Relaxed point defects in CsIOF4 (Pnma)

Each is one defect in a periodic cell, named by the atoms that it adds and removes. Nearby atoms may have rearranged, and its site needn't be the most stable one. Unless it was free, the lattice is the bulk crystal's, which may come from another functional.

Ba in place of one Cs atom (BaCs15F64I16O16, charge -1), loosely relaxed in HSE06:
112
Lattice="-12.331 0 0 -6.1655 12.1135 0 0 0 -15.3986" pbc="T T T"
F -1.544 2.432 -14.414
F -2.88 5.056 -14.336
F -8.428 11.64 -14.307
F -8.67 3.264 -14.06
F -8.378 5.972 -14.065
F -14.474 9.288 -14.082
O -6.095 10.461 -14.063
F -14.457 12.056 -14.098
O -6.304 4.427 -14.035
F -8.241 9.013 -13.988
O -12.372 4.924 -13.916
Cs -4.782 7.506 -13.882
O -12.261 10.659 -13.918
Cs -4.245 1.911 -13.84
Cs -10.96 7.642 -13.77
Ba -11.621 2.245 -13.588
I -7.49 10.523 -13.027
I -7.654 4.538 -12.941
I -13.826 5.36 -12.888
I -13.696 10.698 -12.935
F -0.479 0.008 -12.142
F -6.687 5.932 -11.9
F -6.773 3.159 -11.819
F -6.602 9.23 -11.789
F -12.867 12.084 -11.795
F -12.873 9.312 -11.747
F -12.38 3.007 -11.364
F -9.75 3.14 -11.441
F -9.82 5.916 -11.355
F -9.759 9.303 -11.378
F -9.702 12.09 -11.395
F -12.635 5.968 -11.344
F -15.953 9.229 -11.33
F -15.976 12.026 -11.317
F -3.714 6.052 -11.2
F -3.727 3.194 -11.123
I -10.587 4.478 -10.168
I -16.8 10.611 -10.195
I -10.545 10.73 -10.235
I -4.556 4.633 -10.072
Cs -1.581 1.709 -9.379
Cs -7.891 1.539 -9.328
O -9.046 4.473 -9.334
Cs -7.973 7.566 -9.346
O -9.098 10.698 -9.27
Cs -13.928 7.617 -9.235
O -15.373 10.611 -9.194
F -5.113 0.003 -9.063
O -3.148 4.665 -9.05
F -5.247 9.232 -9.044
F -11.322 9.368 -9.044
F -17.583 11.971 -9.02
F -5.364 3.291 -8.899
F -11.196 5.866 -8.901
F -5.374 6.01 -8.938
F -11.195 3.151 -8.84
F -7.182 0.152 -6.444
F -0.921 0.162 -6.38
F -7.253 2.894 -6.374
F -13.299 6.159 -6.371
F -7.192 6.174 -6.426
F -13.266 8.907 -6.364
F -7.168 8.924 -6.445
F -13.27 2.924 -6.343
O -3.132 1.523 -6.151
O -9.377 7.564 -6.171
Cs -16.788 10.579 -6.154
Cs -10.611 10.611 -6.172
O -9.412 1.466 -6.102
Cs -10.598 4.504 -6.1
Cs -4.47 4.538 -6.111
O -15.485 7.56 -6.136
I -7.923 1.481 -5.201
I -1.678 1.522 -5.196
I -14.027 7.533 -5.184
I -7.902 7.559 -5.245
F -2.478 0.103 -4.054
F -8.685 6.16 -4.069
F -8.687 8.967 -4.079
F -8.665 0.046 -4.042
F -8.706 2.852 -3.999
F -2.504 2.889 -4.018
F -14.843 6.132 -4.047
F -14.821 8.936 -4.022
F -5.62 2.884 -3.782
F -5.577 0.058 -3.74
F -5.627 6.157 -3.713
F -5.593 8.97 -3.708
F -11.683 0.068 -3.577
F -11.754 6.133 -3.648
F -11.744 8.927 -3.641
F -11.744 2.831 -3.464
I -4.865 1.501 -2.566
I -4.807 7.547 -2.55
I -10.964 7.517 -2.472
I -10.912 1.413 -2.346
O -6.379 1.491 -1.711
Cs -7.56 4.506 -1.553
O -6.275 7.571 -1.613
Cs -7.567 10.561 -1.635
O -12.429 7.532 -1.535
Cs -13.657 10.569 -1.528
O -12.372 1.336 -1.402
F -4.226 2.929 -1.394
Cs -13.747 4.339 -1.396
F -4.108 6.153 -1.39
F -4.161 0.166 -1.329
F -10.234 6.126 -1.307
F -16.366 8.875 -1.339
F -10.211 8.884 -1.276
F -16.318 12.108 -1.25
F -10.244 2.761 -1.067

Te in place of one I atom (Cs16F64I15O16Te, charge -1), loosely relaxed in r2SCAN:
112
Lattice="-12.331 0 0 -6.1655 12.1135 0 0 0 -15.3986" pbc="T T T"
F -8.276 3.141 -14.073
F -2.135 3.171 -14.073
F -14.469 5.948 -14.072
F -8.3 5.913 -14.085
F -14.472 9.234 -14.09
F -8.307 9.197 -14.073
F -14.438 12.006 -14.073
F -8.295 11.975 -14.069
Cs -11.048 1.514 -14.044
Cs -4.817 1.516 -13.84
O -6.077 4.541 -13.807
O -12.253 4.565 -13.812
Cs -11.003 7.577 -13.841
Cs -4.838 7.566 -13.842
O -12.245 10.595 -13.808
O -6.087 10.573 -13.808
I -7.562 4.534 -12.879
I -13.734 4.559 -12.879
I -13.73 10.607 -12.881
I -7.569 10.583 -12.876
F -12.942 3.146 -11.698
F -6.761 3.122 -11.697
F -12.936 5.973 -11.694
F -6.77 5.953 -11.695
F -12.942 9.186 -11.697
F -6.776 9.165 -11.692
F -12.924 12.015 -11.698
F -6.773 11.994 -11.696
F -9.851 3.14 -11.379
F -3.69 3.134 -11.372
F -9.852 5.965 -11.372
F -3.691 5.967 -11.362
F -16.022 9.182 -11.38
F -9.861 9.18 -11.368
F -16.015 12.006 -11.376
F -9.853 12.014 -11.367
I -10.645 4.544 -10.195
I -4.485 4.545 -10.191
I -16.811 10.599 -10.196
I -10.651 10.601 -10.191
Cs -7.929 1.514 -9.276
O -9.159 4.544 -9.268
O -3.001 4.543 -9.259
Cs -14.078 7.579 -9.251
Cs -7.915 7.565 -9.252
O -15.325 10.591 -9.27
O -9.168 10.593 -9.26
Cs -1.733 1.517 -9.236
F -11.37 3.152 -8.997
F -5.209 3.152 -8.998
F -11.374 5.928 -8.985
F -5.216 5.923 -8.978
F -11.388 9.223 -8.981
F -5.212 9.215 -8.989
F -17.532 11.991 -8.995
F -11.371 11.993 -8.995
F -7.018 0.139 -6.488
F -7.013 2.883 -6.482
F -0.956 0.133 -6.426
F -13.278 2.884 -6.421
F -13.276 6.19 -6.414
F -7.104 6.181 -6.412
F -7.105 8.946 -6.413
F -13.265 8.957 -6.408
O -9.242 1.515 -6.237
O -15.485 7.578 -6.154
O -9.319 7.568 -6.155
O -3.151 1.517 -6.141
Cs -4.388 4.514 -6.102
Cs -10.555 10.624 -6.103
Cs -10.635 4.485 -6.04
Cs -16.802 10.65 -6.042
I -7.777 1.511 -5.276
I -1.676 1.509 -5.188
I -14.011 7.573 -5.207
I -7.846 7.564 -5.207
F -8.554 0.051 -4.161
F -8.547 2.967 -4.153
F -2.518 0.097 -4.034
F -2.509 2.921 -4.028
F -14.81 6.15 -4.049
F -8.66 6.164 -4.03
F -14.823 8.97 -4.024
F -8.642 8.986 -4.046
F -11.885 0.056 -3.795
F -11.875 2.968 -3.792
F -5.545 0.103 -3.658
F -5.54 2.92 -3.658
F -5.576 6.094 -3.669
F -11.733 6.233 -3.663
F -5.569 8.907 -3.661
F -11.732 9.046 -3.666
Te -10.999 1.509 -2.543
I -4.739 1.511 -2.474
I -4.768 7.491 -2.48
I -10.928 7.644 -2.479
O -12.524 1.512 -1.575
Cs -13.521 4.417 -1.609
Cs -7.654 4.448 -1.591
Cs -13.819 10.686 -1.594
Cs -7.359 10.721 -1.608
O -6.222 1.511 -1.541
O -6.242 7.49 -1.536
O -12.403 7.647 -1.536
F -10.277 0.056 -1.269
F -4.014 0.13 -1.264
F -4.011 2.889 -1.264
F -10.269 2.96 -1.269
F -4.02 6.115 -1.286
F -10.191 6.259 -1.273
F -16.358 8.874 -1.274
F -10.179 9.018 -1.281

Te in place of one I atom (Cs16F64I15O16Te, charge +1), loosely relaxed in r2SCAN:
112
Lattice="-12.331 0 0 -6.1655 12.1135 0 0 0 -15.3986" pbc="T T T"
F -14.51 11.94 -14.153
F -8.319 3.201 -14.129
F -2.184 3.17 -14.109
F -14.477 5.938 -14.086
F -8.282 5.967 -14.096
F -14.45 9.177 -14.121
F -8.322 9.217 -14.087
F -8.345 11.983 -14.096
O -12.28 4.522 -13.856
O -6.088 4.555 -13.857
O -12.264 10.601 -13.881
Cs -4.832 1.511 -13.803
Cs -11 7.565 -13.825
Cs -4.825 7.593 -13.796
O -6.116 10.62 -13.842
Cs -11.018 1.504 -13.745
I -13.748 4.537 -12.899
I -7.562 4.561 -12.909
I -13.738 10.584 -12.934
I -7.587 10.606 -12.891
F -6.763 3.129 -11.753
F -12.919 9.191 -11.751
F -12.943 12.013 -11.768
F -12.941 3.118 -11.73
F -12.922 5.942 -11.734
F -6.747 5.957 -11.726
F -6.768 9.196 -11.729
F -6.778 12.019 -11.716
F -9.851 3.126 -11.399
F -3.684 3.125 -11.358
F -9.838 5.95 -11.401
F -3.663 5.953 -11.355
F -16.008 9.205 -11.385
F -9.843 9.196 -11.357
F -16.011 12.026 -11.368
F -9.862 12.02 -11.341
I -10.654 4.546 -10.231
I -4.479 4.545 -10.185
I -16.82 10.604 -10.206
I -10.659 10.595 -10.177
Cs -7.893 1.532 -9.41
Cs -1.755 1.514 -9.267
O -9.18 4.532 -9.283
Cs -14.073 7.579 -9.294
Cs -7.908 7.563 -9.302
O -15.349 10.604 -9.253
O -3.007 4.53 -9.237
O -9.184 10.601 -9.231
F -11.406 3.173 -9.02
F -5.239 3.168 -8.986
F -11.375 5.941 -9.03
F -5.207 5.938 -8.988
F -11.38 9.193 -8.985
F -5.226 9.202 -9.023
F -17.571 11.97 -8.987
F -11.417 11.959 -8.962
F -6.823 0.254 -6.497
F -7.12 6.127 -6.417
F -13.295 6.203 -6.431
F -7.181 8.9 -6.39
F -13.282 8.99 -6.374
F -0.919 0.122 -6.298
F -6.977 2.765 -6.341
F -13.256 2.899 -6.312
O -9.239 1.45 -6.199
Cs -10.654 4.601 -6.246
Cs -4.353 4.584 -6.155
Cs -16.831 10.474 -6.22
O -3.14 1.508 -6.066
O -9.351 7.47 -6.089
O -15.493 7.6 -6.126
Cs -10.435 10.496 -6.143
I -7.759 1.327 -5.284
I -7.851 7.482 -5.185
I -14.009 7.579 -5.196
I -1.669 1.513 -5.123
F -14.46 11.742 -4.534
F -2.44 0.089 -3.952
F -8.598 6.018 -4.031
F -14.805 6.148 -4.041
F -14.806 8.948 -3.973
F -8.644 8.878 -3.979
F -5.636 0.258 -3.937
F -2.47 2.918 -3.938
F -11.117 0.512 -3.789
F -5.661 3.021 -3.752
F -11.71 6.116 -3.723
F -5.554 6.239 -3.664
F -11.709 8.954 -3.689
F -5.565 9.078 -3.676
F -11.61 3.079 -3.476
F -9.27 2.202 -3.34
I -4.872 1.592 -2.591
I -10.923 7.52 -2.525
I -4.763 7.674 -2.495
Te -10.868 1.733 -2.375
O -6.393 1.518 -1.731
O -12.411 7.499 -1.6
O -6.246 7.67 -1.562
Cs -13.534 10.524 -1.565
F -9.732 0.496 -1.538
O -12.355 1.358 -1.474
Cs -13.79 4.613 -1.509
Cs -7.385 4.665 -1.479
Cs -7.601 10.595 -1.502
F -4.176 0.174 -1.407
F -4.228 2.967 -1.348
F -10.176 6.148 -1.316
F -4.032 6.306 -1.261
F -10.232 8.922 -1.317
F -16.379 9.092 -1.325
F -10.232 3.063 -1.209

Te in place of one I atom (Cs16F64I15O16Te, atomic moments summing to 0.9 μB), relaxed in r2SCAN:
112
Lattice="-12.331 0 0 -6.1655 12.1135 0 0 0 -15.3986" pbc="T T T"
F -8.312 3.159 -14.108
F -2.144 3.17 -14.08
F -14.465 5.937 -14.071
F -8.302 5.929 -14.101
F -14.47 9.206 -14.111
F -8.298 9.213 -14.11
F -14.48 11.97 -14.129
F -8.299 11.98 -14.103
Cs -11.016 1.521 -13.866
O -12.258 10.596 -13.859
Cs -4.822 1.511 -13.823
O -12.255 4.546 -13.818
O -6.094 4.537 -13.849
Cs -10.995 7.577 -13.828
Cs -4.831 7.568 -13.823
O -6.085 10.596 -13.846
I -13.732 4.547 -12.876
I -7.569 4.54 -12.904
I -13.735 10.597 -12.918
I -7.563 10.594 -12.905
F -12.931 3.122 -11.711
F -6.763 3.124 -11.732
F -12.924 5.953 -11.694
F -6.763 5.95 -11.728
F -12.93 9.189 -11.735
F -6.759 9.178 -11.731
F -12.93 12.015 -11.746
F -6.761 12.012 -11.734
F -9.854 3.132 -11.396
F -3.69 3.128 -11.356
F -9.843 5.959 -11.371
F -3.682 5.957 -11.354
F -16.008 9.19 -11.396
F -9.842 9.173 -11.378
F -16.012 12.02 -11.387
F -9.833 12.002 -11.382
I -10.642 4.539 -10.203
I -4.485 4.545 -10.179
I -16.811 10.6 -10.219
I -10.639 10.594 -10.205
Cs -7.904 1.519 -9.315
Cs -1.746 1.509 -9.275
O -9.158 4.526 -9.272
Cs -14.066 7.575 -9.257
Cs -7.907 7.564 -9.276
O -15.334 10.597 -9.277
O -9.16 10.584 -9.266
O -3.005 4.537 -9.242
F -11.376 3.152 -9.002
F -5.233 3.173 -8.966
F -11.362 5.919 -8.986
F -5.211 5.937 -8.98
F -11.386 9.226 -8.987
F -5.217 9.21 -9.021
F -17.551 11.979 -9.014
F -11.355 11.997 -9.02
F -6.774 0.413 -6.548
F -0.963 0.135 -6.414
F -13.303 2.903 -6.432
F -13.239 6.197 -6.409
F -7.114 6.181 -6.422
F -7.159 8.937 -6.382
F -13.282 8.975 -6.365
O -9.23 1.344 -6.247
F -7.278 3.071 -6.171
Cs -16.794 10.538 -6.16
O -3.176 1.513 -6.126
Cs -10.566 4.502 -6.144
Cs -4.441 4.53 -6.107
O -9.348 7.521 -6.107
O -15.473 7.55 -6.147
Cs -10.535 10.571 -6.121
I -7.808 1.411 -5.231
I -1.685 1.523 -5.209
I -7.858 7.529 -5.187
I -14.004 7.554 -5.192
F -14.495 11.802 -4.419
F -2.44 0.087 -4.033
F -2.493 2.921 -4.018
F -14.801 6.118 -4.046
F -8.629 6.082 -4.026
F -14.843 8.914 -3.984
F -8.651 8.935 -3.996
F -11.458 0.312 -3.849
F -8.931 2.438 -3.819
F -5.531 0.134 -3.686
F -11.804 3.061 -3.683
F -11.707 6.166 -3.657
F -5.558 6.154 -3.661
F -11.728 8.995 -3.669
F -5.589 8.983 -3.669
F -5.584 2.951 -3.628
I -4.753 1.535 -2.478
Te -11.018 1.686 -2.479
I -10.92 7.592 -2.485
I -4.773 7.583 -2.487
Cs -7.518 4.523 -1.558
Cs -13.651 10.601 -1.604
Cs -7.499 10.629 -1.566
F -9.887 0.399 -1.518
O -12.494 1.434 -1.501
O -6.23 1.492 -1.539
Cs -13.695 4.551 -1.539
O -12.402 7.577 -1.55
O -6.25 7.561 -1.547
F -3.998 0.145 -1.296
F -4.05 2.923 -1.26
F -10.308 3.122 -1.34
F -4.005 6.228 -1.265
F -10.154 6.251 -1.251
F -16.4 9.004 -1.31
F -10.219 9.012 -1.306

Te in place of one I atom (Cs16F64I15O16Te, charge +1), loosely relaxed in HSE06:
112
Lattice="-12.331 0 0 -6.1655 12.1135 0 0 0 -15.3986" pbc="T T T"
F -14.516 11.932 -14.153
F -8.331 3.207 -14.128
F -2.188 3.183 -14.106
F -14.481 5.93 -14.078
F -8.296 5.956 -14.09
F -14.451 9.191 -14.116
F -8.318 9.235 -14.076
F -8.346 11.976 -14.086
O -12.299 4.524 -13.867
O -6.115 4.554 -13.875
O -12.282 10.607 -13.9
Cs -4.82 1.512 -13.806
Cs -10.993 7.566 -13.825
Cs -4.82 7.595 -13.798
O -6.13 10.625 -13.849
Cs -11.011 1.503 -13.747
I -13.754 4.537 -12.907
I -7.575 4.557 -12.923
I -13.74 10.591 -12.947
I -7.587 10.614 -12.894
F -12.954 3.129 -11.753
F -6.777 3.141 -11.781
F -12.935 5.925 -11.751
F -6.765 5.938 -11.751
F -12.926 9.212 -11.777
F -12.947 12.01 -11.8
F -6.774 9.217 -11.743
F -6.783 12.017 -11.736
F -9.86 3.149 -11.378
F -9.848 5.948 -11.373
F -16.017 9.218 -11.361
F -3.696 3.15 -11.339
F -3.677 5.952 -11.335
F -9.858 9.205 -11.334
F -16.022 12.011 -11.347
F -9.874 12.002 -11.317
I -10.656 4.553 -10.22
I -4.484 4.555 -10.179
I -16.824 10.604 -10.196
I -10.664 10.591 -10.166
Cs -7.882 1.538 -9.426
Cs -1.744 1.519 -9.266
O -9.194 4.541 -9.271
Cs -14.065 7.579 -9.293
Cs -7.898 7.562 -9.303
O -3.024 4.542 -9.229
O -15.368 10.604 -9.24
O -9.201 10.596 -9.217
F -11.401 3.19 -9.021
F -5.236 3.187 -8.991
F -11.379 5.936 -9.035
F -5.213 5.936 -8.994
F -11.385 9.198 -8.989
F -5.231 9.21 -9.03
F -11.414 11.948 -8.964
F -17.572 11.962 -8.993
F -6.829 0.26 -6.481
F -7.128 6.111 -6.408
F -13.29 6.212 -6.426
F -7.165 8.865 -6.384
F -13.287 8.978 -6.366
F -0.914 0.127 -6.302
F -6.971 2.745 -6.343
F -13.234 2.884 -6.315
O -9.235 1.471 -6.21
Cs -10.658 4.609 -6.245
Cs -4.359 4.588 -6.156
Cs -16.845 10.462 -6.223
O -3.115 1.512 -6.072
O -9.334 7.461 -6.092
O -15.479 7.592 -6.133
Cs -10.433 10.488 -6.142
I -7.768 1.332 -5.299
I -7.844 7.465 -5.192
I -14.005 7.573 -5.204
I -1.651 1.512 -5.136
F -14.475 11.763 -4.56
F -14.795 6.155 -4.059
F -2.422 0.104 -3.976
F -2.443 2.907 -3.964
F -8.591 6.018 -4.047
F -14.795 8.93 -3.995
F -8.623 8.855 -4.003
F -5.636 0.276 -3.913
F -11.114 0.508 -3.777
F -5.647 3.013 -3.718
F -11.695 6.123 -3.698
F -11.691 8.937 -3.67
F -5.551 9.068 -3.659
F -5.542 6.258 -3.645
F -11.593 3.061 -3.48
F -9.294 2.186 -3.325
I -4.864 1.589 -2.578
I -10.915 7.517 -2.515
I -4.759 7.676 -2.485
Te -10.862 1.726 -2.369
O -6.371 1.52 -1.712
O -12.394 7.505 -1.595
O -6.232 7.669 -1.555
Cs -13.55 10.523 -1.559
F -9.726 0.495 -1.54
O -12.348 1.355 -1.47
Cs -13.793 4.621 -1.507
Cs -7.396 4.666 -1.474
Cs -7.602 10.591 -1.503
F -4.169 0.182 -1.407
F -4.212 2.951 -1.35
F -10.179 6.152 -1.319
F -4.035 6.312 -1.27
F -10.218 8.906 -1.322
F -16.38 9.082 -1.325
F -10.231 3.061 -1.216

Te in place of one I atom (Cs16F64I15O16Te, charge -1), loosely relaxed in HSE06:
112
Lattice="-12.331 0 0 -6.1655 12.1135 0 0 0 -15.3986" pbc="T T T"
Cs -11.04 1.513 -14.065
F -8.28 3.148 -14.064
F -2.141 3.182 -14.062
F -14.469 5.939 -14.066
F -8.301 5.898 -14.075
F -8.301 9.215 -14.066
F -14.468 9.257 -14.081
F -14.433 12.007 -14.064
F -8.295 11.969 -14.059
Cs -4.808 1.516 -13.845
O -6.092 4.538 -13.81
O -12.268 4.564 -13.814
Cs -10.992 7.581 -13.847
Cs -4.828 7.567 -13.847
O -12.252 10.604 -13.81
O -6.095 10.579 -13.809
I -7.566 4.53 -12.886
I -13.739 4.559 -12.886
I -13.728 10.619 -12.889
I -7.567 10.589 -12.884
F -6.774 3.133 -11.713
F -12.954 3.158 -11.717
F -6.781 5.936 -11.714
F -12.948 5.959 -11.711
F -12.951 9.208 -11.716
F -6.784 9.184 -11.708
F -12.93 12.013 -11.715
F -6.779 11.989 -11.715
F -9.864 3.16 -11.366
F -3.699 3.156 -11.356
F -9.861 5.961 -11.357
F -16.037 9.192 -11.365
F -9.876 9.189 -11.351
F -16.03 11.989 -11.363
F -9.864 11.996 -11.351
F -3.698 5.964 -11.345
I -10.646 4.552 -10.191
I -4.484 4.553 -10.184
I -16.816 10.597 -10.192
I -10.655 10.598 -10.184
Cs -7.919 1.515 -9.275
O -9.171 4.551 -9.267
O -3.011 4.552 -9.256
Cs -7.905 7.565 -9.25
O -15.342 10.589 -9.267
O -9.183 10.59 -9.255
Cs -1.722 1.519 -9.236
Cs -14.069 7.582 -9.248
F -11.366 3.171 -9.006
F -5.204 3.17 -9.007
F -11.373 5.923 -8.994
F -5.216 5.918 -8.986
F -11.394 9.232 -8.99
F -5.218 9.225 -8.998
F -17.533 11.978 -9.004
F -11.372 11.982 -9.005
F -7.015 0.148 -6.484
F -7.007 2.87 -6.48
F -0.954 0.144 -6.416
F -13.272 2.878 -6.411
F -13.273 6.197 -6.403
F -7.104 6.182 -6.4
F -13.268 8.941 -6.395
F -7.106 8.925 -6.402
O -9.226 1.515 -6.253
O -15.473 7.571 -6.157
O -9.308 7.559 -6.16
O -3.127 1.519 -6.143
Cs -4.399 4.514 -6.104
Cs -10.564 10.622 -6.105
Cs -10.646 4.482 -6.038
Cs -16.814 10.651 -6.04
I -7.775 1.51 -5.289
I -1.662 1.512 -5.188
I -14.012 7.566 -5.211
I -7.846 7.555 -5.213
F -8.546 0.065 -4.185
F -8.541 2.954 -4.18
F -2.506 0.113 -4.054
F -14.8 6.154 -4.064
F -8.631 8.964 -4.061
F -2.499 2.912 -4.049
F -8.653 6.169 -4.045
F -14.815 8.948 -4.038
F -11.866 0.062 -3.775
F -11.858 2.956 -3.77
F -5.54 0.107 -3.637
F -5.535 2.896 -3.638
F -5.563 6.103 -3.649
F -11.724 6.258 -3.643
F -5.558 8.886 -3.64
F -11.72 9.04 -3.646
Te -11.021 1.505 -2.52
I -4.741 1.501 -2.465
I -4.764 7.487 -2.47
I -10.928 7.652 -2.468
O -12.537 1.508 -1.558
Cs -13.527 4.398 -1.605
Cs -7.666 4.442 -1.589
Cs -13.831 10.691 -1.591
Cs -7.362 10.735 -1.604
O -6.212 1.504 -1.532
O -6.226 7.488 -1.527
O -12.392 7.652 -1.528
F -10.27 0.057 -1.287
F -4.015 0.134 -1.271
F -10.264 2.948 -1.285
F -4.017 2.871 -1.272
F -4.016 6.116 -1.297
F -10.194 6.277 -1.281
F -16.35 8.856 -1.281
F -10.176 9.017 -1.292

Te in place of one I atom (Cs16F64I15O16Te, atomic moments summing to 0.9 μB), loosely relaxed in HSE06:
112
Lattice="-12.331 0 0 -6.1655 12.1135 0 0 0 -15.3986" pbc="T T T"
F -8.318 3.169 -14.099
F -2.151 3.18 -14.069
F -14.468 5.925 -14.06
F -8.303 5.918 -14.091
F -14.466 9.224 -14.103
F -8.295 9.232 -14.101
F -14.481 11.964 -14.117
F -8.301 11.975 -14.092
Cs -11.005 1.519 -13.868
O -6.108 4.535 -13.856
O -12.267 10.602 -13.865
O -6.093 10.602 -13.85
Cs -4.814 1.512 -13.825
O -12.271 4.543 -13.823
Cs -10.986 7.576 -13.833
Cs -4.822 7.568 -13.827
I -13.736 4.543 -12.883
I -7.571 4.538 -12.914
I -13.732 10.603 -12.926
I -7.56 10.602 -12.914
F -6.777 3.136 -11.75
F -12.939 9.209 -11.753
F -12.937 12.009 -11.765
F -6.769 12.006 -11.751
F -12.947 3.134 -11.728
F -12.936 5.937 -11.712
F -6.773 5.932 -11.745
F -6.767 9.199 -11.749
F -9.865 3.153 -11.378
F -9.852 5.953 -11.355
F -16.021 9.199 -11.38
F -9.857 9.181 -11.363
F -16.024 12.001 -11.372
F -9.848 11.981 -11.368
F -3.701 3.148 -11.338
F -3.691 5.952 -11.336
I -10.644 4.547 -10.196
I -4.484 4.553 -10.17
I -16.815 10.596 -10.212
I -10.644 10.588 -10.199
Cs -7.897 1.518 -9.314
Cs -1.738 1.51 -9.273
O -9.169 4.533 -9.271
Cs -14.057 7.576 -9.256
Cs -7.899 7.565 -9.275
O -15.349 10.593 -9.273
O -9.176 10.58 -9.263
O -3.016 4.545 -9.236
F -11.373 3.17 -9.01
F -5.231 3.192 -8.975
F -11.362 5.916 -8.995
F -5.211 5.934 -8.99
F -11.393 9.233 -8.998
F -5.223 9.218 -9.03
F -17.552 11.965 -9.023
F -11.36 11.981 -9.032
F -6.775 0.43 -6.539
F -0.957 0.147 -6.403
F -13.294 2.895 -6.418
F -13.236 6.201 -6.399
F -7.11 6.189 -6.415
F -7.155 8.92 -6.373
F -13.285 8.955 -6.357
O -9.218 1.358 -6.257
F -7.275 3.066 -6.171
O -15.462 7.542 -6.152
Cs -16.796 10.541 -6.162
O -3.159 1.513 -6.132
Cs -10.571 4.506 -6.147
Cs -4.45 4.53 -6.109
O -9.337 7.517 -6.111
Cs -10.546 10.569 -6.126
I -7.81 1.42 -5.24
I -1.68 1.524 -5.216
I -14.004 7.545 -5.2
I -7.856 7.523 -5.196
F -14.498 11.832 -4.431
F -14.792 6.123 -4.062
F -2.427 0.103 -4.049
F -2.477 2.908 -4.034
F -8.619 6.089 -4.045
F -14.829 8.894 -4.002
F -8.64 8.915 -4.014
F -11.45 0.312 -3.823
F -8.921 2.437 -3.844
F -5.522 0.141 -3.667
F -11.79 3.033 -3.666
F -11.715 8.979 -3.653
F -5.575 8.972 -3.652
F -5.578 2.93 -3.613
F -11.697 6.179 -3.639
F -5.547 6.172 -3.643
I -4.755 1.529 -2.47
Te -11.017 1.673 -2.464
I -10.92 7.591 -2.477
I -4.77 7.586 -2.479
Cs -7.525 4.518 -1.556
Cs -13.659 10.602 -1.599
Cs -7.506 10.628 -1.561
F -9.883 0.401 -1.515
O -12.487 1.428 -1.486
O -6.22 1.487 -1.533
Cs -13.706 4.551 -1.534
O -12.389 7.578 -1.543
O -6.236 7.566 -1.541
F -3.996 0.153 -1.305
F -4.052 2.907 -1.27
F -10.299 3.101 -1.348
F -4.007 6.24 -1.274
F -10.156 6.258 -1.262
F -16.395 8.996 -1.319
F -10.213 9 -1.318

Cl in place of one O atom (ClCs16F64I16O15, charge +1), loosely relaxed in r2SCAN:
112
Lattice="-12.331 0 0 -6.1655 12.1135 0 0 0 -15.3986" pbc="T T T"
F -8.267 3.16 -14.09
F -2.112 3.191 -14.102
F -8.264 5.928 -14.073
F -14.389 5.957 -14.069
F -14.423 9.218 -14.078
F -8.231 9.202 -14.069
F -14.418 11.987 -14.101
F -8.262 11.969 -14.106
O -6.048 4.541 -13.865
O -12.203 10.6 -13.866
Cs -10.946 1.515 -13.814
Cs -4.733 1.516 -13.778
O -12.196 4.532 -13.849
Cs -10.936 7.568 -13.784
Cs -4.772 7.577 -13.786
O -6.026 10.611 -13.849
I -7.506 4.54 -12.894
I -13.661 4.55 -12.89
I -13.663 10.606 -12.901
I -7.493 10.603 -12.892
F -12.863 3.121 -11.727
F -6.668 3.12 -11.743
F -12.836 5.947 -11.717
F -6.685 5.944 -11.725
F -12.853 9.198 -11.73
F -6.678 9.201 -11.718
F -12.824 12.021 -11.744
F -6.684 12.025 -11.727
F -3.594 5.973 -11.356
F -15.94 9.244 -11.352
F -9.764 9.188 -11.364
F -9.775 3.099 -11.327
F -3.608 3.142 -11.349
F -9.774 5.909 -11.34
F -9.764 12.021 -11.349
F -15.928 12.056 -11.328
I -10.588 4.514 -10.16
I -4.397 4.568 -10.18
I -16.746 10.638 -10.167
I -10.561 10.593 -10.185
Cs -7.731 1.518 -9.452
Cs -1.691 1.517 -9.283
Cs -7.848 7.544 -9.296
Cs -14.011 7.606 -9.292
O -9.123 4.512 -9.201
O -2.92 4.562 -9.239
O -15.28 10.632 -9.209
O -9.084 10.59 -9.244
F -5.145 3.196 -8.962
F -11.328 5.932 -8.994
F -5.125 5.962 -8.981
F -11.295 9.196 -8.995
F -5.158 9.217 -9.008
F -11.302 11.964 -8.96
F -11.349 3.153 -8.928
F -17.505 11.993 -8.926
F -1.138 0.111 -6.355
F -7.095 0.171 -6.414
Cl -9.578 1.502 -6.381
F -7.093 2.831 -6.413
F -13.456 2.893 -6.353
F -7.188 6.067 -6.37
F -13.376 6.281 -6.411
F -7.206 8.835 -6.417
F -13.333 9.048 -6.372
Cs -4.298 4.637 -6.165
Cs -10.463 10.492 -6.169
Cs -10.828 4.758 -6.127
O -9.397 7.469 -6.071
O -15.555 7.667 -6.076
Cs -16.997 10.368 -6.133
O -3.333 1.513 -5.939
I -7.898 7.458 -5.168
I -14.058 7.665 -5.167
I -7.617 1.502 -5.125
I -1.793 1.505 -5.111
F -8.58 0.127 -4.137
F -8.579 2.876 -4.138
F -5.604 0.111 -3.974
F -5.597 2.897 -3.968
F -8.679 6.059 -3.974
F -14.831 6.236 -3.988
F -8.654 8.893 -3.986
F -14.834 9.071 -3.978
F -2.519 0.094 -3.878
F -2.506 2.914 -3.872
F -11.74 0.089 -3.75
F -11.728 2.92 -3.746
F -5.581 6.099 -3.639
F -11.786 6.208 -3.648
F -5.615 8.921 -3.649
F -11.73 9.031 -3.632
I -4.898 1.502 -2.64
I -10.982 1.5 -2.538
I -4.798 7.519 -2.458
I -10.959 7.602 -2.455
O -6.508 1.502 -1.955
O -12.48 1.503 -1.638
Cs -13.666 4.574 -1.531
Cs -7.544 4.573 -1.488
O -6.282 7.514 -1.528
O -12.443 7.614 -1.525
Cs -13.712 10.547 -1.489
Cs -7.501 10.554 -1.534
F -4.335 0.13 -1.373
F -4.334 2.87 -1.372
F -10.268 0.106 -1.343
F -10.256 2.885 -1.341
F -4.065 6.135 -1.26
F -10.247 6.203 -1.251
F -16.405 8.909 -1.252
F -10.216 8.977 -1.253
